Relaxed structures from a DFT study of interstitial H near the interface of Al2O3 on Si(001)

They can include metastable forms and reference structures, such as a clean host or a free molecule. Learned potentials proposed many of the starting structures, and made any amorphous part.

A periodic cell (Al108H9O186Si208, charge -1), relaxed in HSE06:
511
Lattice="10.8885 10.8885 0 -10.8885 10.8885 0 0.0498 0.3116 31.9149" pbc="T T T"
O 1.428 4.232 0.076
O -6.865 7.091 0.12
O 4.026 7.094 0.123
O 1.419 15.111 0.071
Si 0.224 5.294 0.543
Si -5.79 5.924 0.538
Si 5.1 5.925 0.541
Si -4.886 10.427 0.505
Si 6.004 10.429 0.509
Si 0.222 16.179 0.54
Si -2.517 2.587 0.556
Si -2.514 13.475 0.551
Si -0.193 0.459 0.69
Si 2.545 3.186 0.724
Si -7.86 8.246 0.726
Si 3.03 8.248 0.73
Si -3.159 8.773 0.662
Si 7.731 8.774 0.667
Si -0.193 11.351 0.686
Si 2.54 14.072 0.722
Si -4.095 6.98 1.848
Si 1.374 6.959 1.819
Si -4.012 12.228 1.837
Si 6.874 12.228 1.845
Si 1.371 17.843 1.812
Si -1.335 4.175 1.891
Si 6.792 6.983 1.854
Si -1.398 9.717 1.888
Si 9.491 9.714 1.897
Si -1.338 15.062 1.891
Si 1.42 1.555 1.988
Si 4.1 4.346 1.987
Si -6.586 9.674 2.002
Si 4.304 9.674 2.007
Si 1.418 12.441 1.99
Si 4.095 15.231 1.982
Si -5.366 13.73 3.148
Si -2.7 5.599 3.176
Si 0.03 8.329 3.176
Si -8.05 11.039 3.246
Si 5.511 13.733 3.15
Si -2.696 16.489 3.18
Si 0.034 19.206 3.177
Si -0.005 2.865 3.34
Si 2.704 5.662 3.325
Si 2.84 11.043 3.25
Si -0.005 13.754 3.341
Si 2.703 16.55 3.318
Si -5.355 8.272 3.382
Si 5.538 8.277 3.39
Si -2.684 11.035 3.359
Si 8.212 11.044 3.365
Si -4.039 4.211 4.546
Si -1.335 6.973 4.555
Si -9.48 9.674 4.555
Si 1.418 9.674 4.562
Si -6.727 12.433 4.591
Si 4.159 12.431 4.604
Si -4.04 15.11 4.553
Si -1.336 17.858 4.568
Si -1.323 1.516 4.71
Si 1.378 4.254 4.657
Si -6.789 6.962 4.684
Si 4.102 6.965 4.685
Si -4.011 9.648 4.711
Si 6.884 9.655 4.716
Si -1.33 12.397 4.699
Si 1.378 15.142 4.653
Si -5.397 5.562 5.95
Si 0.082 0.137 5.974
Si -2.694 2.91 5.995
Si 2.795 2.885 5.964
Si 0.023 5.649 5.971
Si 5.492 5.568 5.962
Si -8.145 8.344 5.986
Si -2.645 8.288 6.017
Si 2.749 8.344 5.998
Si 0.071 11.018 5.973
Si -5.403 11.054 5.993
Si 5.495 11.063 6.004
Si -2.703 13.788 5.993
Si 2.772 13.769 5.972
Si 0.018 16.514 5.98
Si -2.636 19.186 6.028
Si 4.129 4.242 7.335
Si -1.351 4.311 7.315
Si -4.047 6.928 7.337
Si 6.848 6.934 7.338
Si -6.774 9.687 7.347
Si -1.28 9.669 7.345
Si 4.12 9.693 7.348
Si 9.615 9.686 7.35
Si -9.417 12.37 7.304
Si 1.417 12.392 7.335
Si -1.331 15.144 7.345
Si 4.136 15.121 7.329
Si 1.397 17.864 7.347
Si 1.407 6.969 7.352
Si -4.045 12.414 7.359
Si 6.861 12.421 7.363
H -1.163 1.679 7.542
Si -0.171 2.662 8.489
Si -2.682 5.616 8.721
Si 2.741 5.559 8.707
Si -5.403 8.311 8.683
Si 0.056 8.326 8.718
Si 5.477 8.302 8.696
Si -8.114 11.034 8.717
Si -2.652 11.038 8.69
Si 2.759 11.034 8.716
Si 8.253 11.055 8.697
Si -5.418 13.777 8.703
Si 0.036 13.757 8.687
Si 5.479 13.775 8.703
Si -2.681 16.488 8.72
Si 2.78 16.486 8.682
Si 0.054 19.222 8.717
Si 1.305 4.133 9.929
Si -4.018 9.669 10.036
Si 6.872 9.668 10.022
Si 4.126 12.402 10.041
Si 1.408 15.123 10.029
Si -4.03 4.229 10.066
Si -6.749 6.946 10.065
Si 4.119 6.926 10.052
Si -1.313 6.982 10.064
Si -9.493 9.689 10.095
Si 1.399 9.678 10.093
Si -6.77 12.41 10.05
Si -1.314 12.398 10.084
Si -4.043 15.122 10.065
Si -1.321 17.877 10.056
Si -1.338 1.483 10.154
Si 0.072 5.581 11.333
Si 2.711 2.874 11.355
Si -5.346 5.613 11.437
Si -8.124 8.302 11.417
Si -2.67 8.325 11.441
Si 2.764 8.288 11.417
Si 8.205 8.325 11.439
Si -5.362 11.071 11.362
Si 5.528 11.059 11.361
Si 2.749 13.74 11.389
Si -2.709 13.752 11.435
Si -5.363 16.5 11.438
Si 0.049 16.506 11.368
Si 0.035 0.135 11.508
Si -2.715 2.864 11.467
Si 0.034 11.031 11.474
Si -1.338 4.306 12.699
Si -6.699 9.69 12.668
Si 4.185 9.684 12.665
Si -6.742 15.059 12.675
Si 4.167 15.071 12.691
Si -1.344 15.182 12.7
Si 1.417 1.528 12.811
Si 1.374 6.921 12.762
Si -4.054 12.377 12.831
Si 1.407 12.41 12.811
Si 6.822 12.374 12.839
Si 1.386 17.826 12.779
Si -3.987 17.851 12.847
Si -3.981 6.967 12.851
Si -1.363 9.688 12.85
Si 9.522 9.673 12.858
Si 2.823 5.52 13.997
Si 2.828 16.411 14.005
Si -0.048 2.946 14.051
Si -5.359 8.423 14.099
Si 5.527 8.421 14.1
Si -8.022 10.995 14.058
Si 2.863 10.989 14.057
Si -0.047 13.833 14.056
Si -2.601 5.575 14.222
Si -0.005 8.273 14.155
Si -5.441 13.76 14.156
Si 5.448 13.757 14.17
Si -2.609 16.459 14.221
Si -0.01 19.158 14.169
Si -2.734 11.044 14.271
Si 8.151 11.039 14.273
Si -6.73 6.968 15.26
Si 4.154 6.964 15.255
Si 1.443 4.193 15.353
Si -9.44 9.667 15.355
Si 1.446 9.665 15.355
Si 1.445 15.08 15.356
Si -1.388 1.658 15.514
Si -6.781 12.369 15.55
Si -1.388 12.547 15.519
Si -4.051 15.084 15.522
Si 6.843 15.088 15.524
Si 4.101 12.366 15.553
Si -1.284 6.947 15.678
Si -4.115 9.689 15.705
Si 6.771 9.685 15.707
Si -1.288 17.824 15.683
Si -10.415 11.494 16.39
Si 0.471 11.49 16.394
Si -5.182 5.906 16.64
Si 5.7 5.902 16.637
Si 2.678 8.13 16.611
Si -8.728 13.178 16.553
Si 2.157 13.174 16.558
Si 2.676 19.019 16.613
Si 0.523 5.805 16.753
Si 0.522 16.691 16.756
Si -2.908 8.109 17.02
Si -2.931 13.62 17.038
Si 7.959 13.617 17.037
Si -2.914 18.991 17.022
Si -5.286 11.327 17.081
Si 5.6 11.323 17.082
O 1.574 7.016 17.154
O 1.573 17.903 17.152
O -4.033 6.92 17.282
O -4.039 17.802 17.285
O -3.915 12.274 17.505
O 6.97 12.273 17.504
H 0.169 0.318 17.823
H 4.924 5.345 17.761
O -7.303 8.711 17.802
O 3.586 8.712 17.799
H 0.164 11.205 17.827
H 4.931 16.241 17.766
O 2.178 2.36 18.219
O 0.439 5.045 18.206
O 2.177 13.248 18.222
O 0.441 15.932 18.209
O -2.37 8.759 18.392
O 8.516 8.753 18.393
O -2.606 3.343 18.472
O -2.607 14.235 18.472
O -5.684 11.269 18.72
O 5.203 11.269 18.721
Al 1.068 3.626 19.24
Al 1.068 14.514 19.244
O -9.401 10.034 19.295
O 1.488 10.034 19.295
Al -9.279 11.743 19.272
Al 1.609 11.743 19.276
Al -3.861 11.78 19.398
Al 7.027 11.78 19.397
Al -7.164 8.267 19.457
Al 3.724 8.268 19.455
O 2.503 4.668 19.602
O -5.466 7.607 19.625
O 5.422 7.607 19.624
O -2.104 11.496 19.605
O 8.784 11.495 19.604
O 2.503 15.556 19.605
O 0.346 2.053 19.683
Al 1.159 6.045 19.746
O 0.346 12.941 19.686
Al 1.159 16.933 19.749
O -5.473 15.586 19.832
O 5.414 15.586 19.834
O -2.971 5.609 19.863
Al -2.243 9.634 19.929
Al 8.645 9.633 19.928
O -2.971 16.498 19.864
O 2.242 7.474 20.004
Al -4.631 17.04 20.049
O 2.242 18.362 20.005
Al -3.255 3.772 20.139
Al -4.631 6.15 20.05
O -0.199 7.201 20.097
Al -3.256 14.662 20.14
O -0.199 18.089 20.097
O -3.979 10.168 20.312
O 6.909 10.167 20.311
O -4.306 13.182 20.313
O 6.582 13.182 20.313
Al 0.853 8.778 20.357
Al -6.441 11.105 20.399
Al 4.447 11.105 20.4
Al 0.853 19.667 20.357
O -7.987 11.947 20.489
O 2.902 11.947 20.491
Al -1.054 1.599 20.624
Al 3.906 4.423 20.582
O 0.283 4.672 20.574
Al -1.055 12.488 20.626
Al 3.906 15.312 20.584
O 0.283 15.56 20.576
Al -1.77 6.63 20.701
O -6.603 9.412 20.685
O 4.285 9.412 20.685
Al -1.77 17.519 20.702
O -0.725 9.618 20.812
O -0.726 20.506 20.811
Al -4.867 8.725 20.963
Al 6.021 8.725 20.963
O -2.814 8.104 21.083
O -2.815 18.992 21.084
O -1.819 3.128 21.156
O -1.82 14.017 21.157
O -6.751 13.918 21.634
O 4.138 13.918 21.635
O -4.769 6.597 21.8
O 6.119 6.597 21.799
O -5.659 11.619 21.916
O 5.23 11.619 21.916
O -0.275 0.923 22.039
O 3.415 5.489 22.014
O -0.276 11.812 22.041
O 3.415 16.378 22.015
Al -0.45 4.436 22.139
O 1.373 9.197 22.116
Al -8.069 12.783 22.051
Al 2.82 12.783 22.053
Al -5.032 13.383 22.061
Al 5.858 13.383 22.062
O -3.954 14.937 22.056
O 6.935 14.936 22.056
Al -0.451 15.325 22.141
O 1.373 20.086 22.116
O -1.799 5.689 22.229
O -1.8 16.578 22.23
O 1.538 3.104 22.382
O 1.539 13.992 22.385
Al -0.246 10.029 22.518
Al -0.246 20.918 22.517
O -4.675 9.135 22.731
O 6.214 9.135 22.731
Al 4.663 6.459 22.758
Al 4.663 17.348 22.759
Al -2.681 8.437 22.885
Al 8.207 8.438 22.885
Al -4.222 10.927 22.903
Al 6.667 10.927 22.903
O -3.521 12.553 22.906
O 7.368 12.553 22.906
Al -2.558 3.115 22.962
Al 2.178 4.634 22.977
Al -2.558 14.003 22.962
Al 2.178 15.523 22.979
Al -3.661 5.569 23.097
O 0.725 5.596 23.054
Al -3.661 16.458 23.097
O 0.725 16.485 23.056
O -0.893 8.297 23.184
O -0.893 19.185 23.184
O -6.902 7.959 23.257
O 3.986 7.959 23.257
O -2.541 10.209 23.251
O 8.347 10.209 23.251
O -8.711 11.764 23.32
O 2.176 11.763 23.32
O -0.812 3.163 23.43
Al -8.46 8.759 23.408
Al 2.429 8.758 23.408
O -0.812 14.052 23.43
Al 0.437 1.803 23.497
Al 0.437 12.692 23.498
Al 0.02 6.983 23.944
Al 0.02 17.873 23.945
O -3.232 7.145 23.957
O -5.591 13.615 23.97
O 5.298 13.615 23.971
O -5.397 16.451 23.994
O 5.492 16.451 23.994
O -3.233 18.033 23.957
O -0.141 10.815 24.242
O -0.142 21.704 24.241
O -2.92 4.346 24.303
Al -5.906 9.172 24.273
Al 4.982 9.172 24.273
O -2.92 15.235 24.303
O 2.993 4.136 24.438
O 2.994 15.026 24.441
O -5.16 10.822 24.49
O 5.729 10.822 24.49
O 1.471 7.829 24.573
O 1.471 18.719 24.573
O -7.688 9.745 24.721
O 3.2 9.744 24.72
Al -6.132 15.086 24.708
Al 4.757 15.086 24.708
Al -1.754 10.474 24.834
Al 9.134 10.474 24.834
Al -8.742 11.326 25.078
Al 2.147 11.324 25.077
Al -5.805 12.306 25.088
Al 5.085 12.306 25.088
O 1.054 2.051 25.281
O 1.054 12.939 25.282
O -0.618 6.144 25.356
O -0.618 17.034 25.357
Al -2.006 5.059 25.589
Al -3.486 7.676 25.645
Al 7.401 7.677 25.645
O -5.175 8.288 25.643
O 5.713 8.288 25.643
Al -2.006 15.948 25.589
O -2.331 9.038 25.694
O 8.557 9.038 25.694
O -7.436 12.452 25.681
O 3.453 12.45 25.678
Al 2.336 3.141 25.848
Al 2.338 14.027 25.848
Al 2.009 8.436 26.193
O -2.346 11.478 26.185
O 8.543 11.478 26.186
Al 2.01 19.326 26.192
O -3.153 6.097 26.439
O -9.443 10.221 26.438
O 1.447 10.219 26.439
O -3.154 16.985 26.438
O -6.381 15.225 26.484
O 4.51 15.226 26.484
O 1.861 4.888 26.591
O -5.011 12.892 26.568
O 5.879 12.892 26.569
O 1.861 15.774 26.596
O -1.011 4.218 26.809
O 3.477 7.431 26.756
O -1.011 15.106 26.808
O 3.478 18.319 26.754
Al 0.287 5.742 26.918
Al 0.287 16.632 26.919
Al 3.414 5.698 27.064
Al 3.416 16.587 27.063
O 0.808 7.517 27.177
Al -3.531 12.251 27.187
Al 7.359 12.251 27.189
O 0.809 18.407 27.176
Al -5.689 8.109 27.417
Al 5.199 8.11 27.418
Al -2.656 9.754 27.352
Al 8.233 9.754 27.352
O -3.631 8.284 27.665
O 7.257 8.284 27.665
O -8.124 13.763 27.72
Al -6.147 13.751 27.688
O 2.77 13.762 27.716
Al 4.745 13.751 27.688
Al -10.467 10.858 27.752
Al 0.423 10.857 27.753
O -0.946 9.724 27.938
O -0.946 20.612 27.938
Al -1.208 2.979 27.998
Al -1.209 13.866 27.995
Al -3.261 6.586 28.164
O -3.827 10.88 28.224
O 7.063 10.88 28.225
O -2.919 13.533 28.174
O 7.97 13.534 28.176
Al -3.262 17.475 28.163
O -0.264 1.52 28.333
O -5.223 6.539 28.258
O 5.665 6.539 28.258
O -0.264 12.408 28.331
O -6.186 9.423 28.38
O 4.703 9.423 28.382
O -1.444 6.891 28.531
Al -0.241 8.137 28.471
O -1.444 17.779 28.528
Al -0.242 19.025 28.47
O 0.518 5.231 28.679
O 0.517 16.123 28.68
Al 1.915 4.197 28.814
O 3.335 5.27 28.837
O -6.445 12.241 28.788
O 4.447 12.241 28.789
Al 1.915 15.088 28.805
O 3.336 16.159 28.835
O -9.08 10.95 28.939
O 1.811 10.951 28.939
Al -8.173 12.436 28.953
Al 2.718 12.437 28.952
O -5.269 14.667 28.958
O 5.621 14.667 28.958
Al -5.424 10.747 29.133
Al 5.466 10.746 29.136
O -2.914 5.226 29.286
O -2.916 16.114 29.284
Al 5.015 5.4 29.421
Al 5.016 16.288 29.419
Al -3.585 14.527 29.533
Al 7.304 14.527 29.536
Al -1.064 5.413 29.622
Al -1.066 16.301 29.62
O -0.979 3.516 29.679
O -0.979 14.404 29.675
O 1.654 2.713 29.864
O 0.564 8.618 29.861
O 1.655 13.604 29.857
O 0.561 19.503 29.864
Al -0.022 2.088 30.182
Al -0.019 12.979 30.177
Al -9.485 9.956 30.385
Al 1.408 9.957 30.385
O -5.176 10.908 30.848
O 5.713 10.907 30.851
O -10.478 11.342 31.042
O 0.414 11.345 31.04
O -5.367 16.46 31.038
O 5.522 16.458 31.036
O -0.588 6.011 31.171
H -2.684 8.708 31.195
H 8.203 8.704 31.2
O -3.34 14.06 31.156
O 7.548 14.058 31.158
O -0.596 16.895 31.172
O -8.28 9.604 31.512
O 2.609 9.607 31.516
H -7.5 13.755 31.549
H 3.38 13.741 31.552
O -1.093 2.002 31.887
O -1.088 12.896 31.883
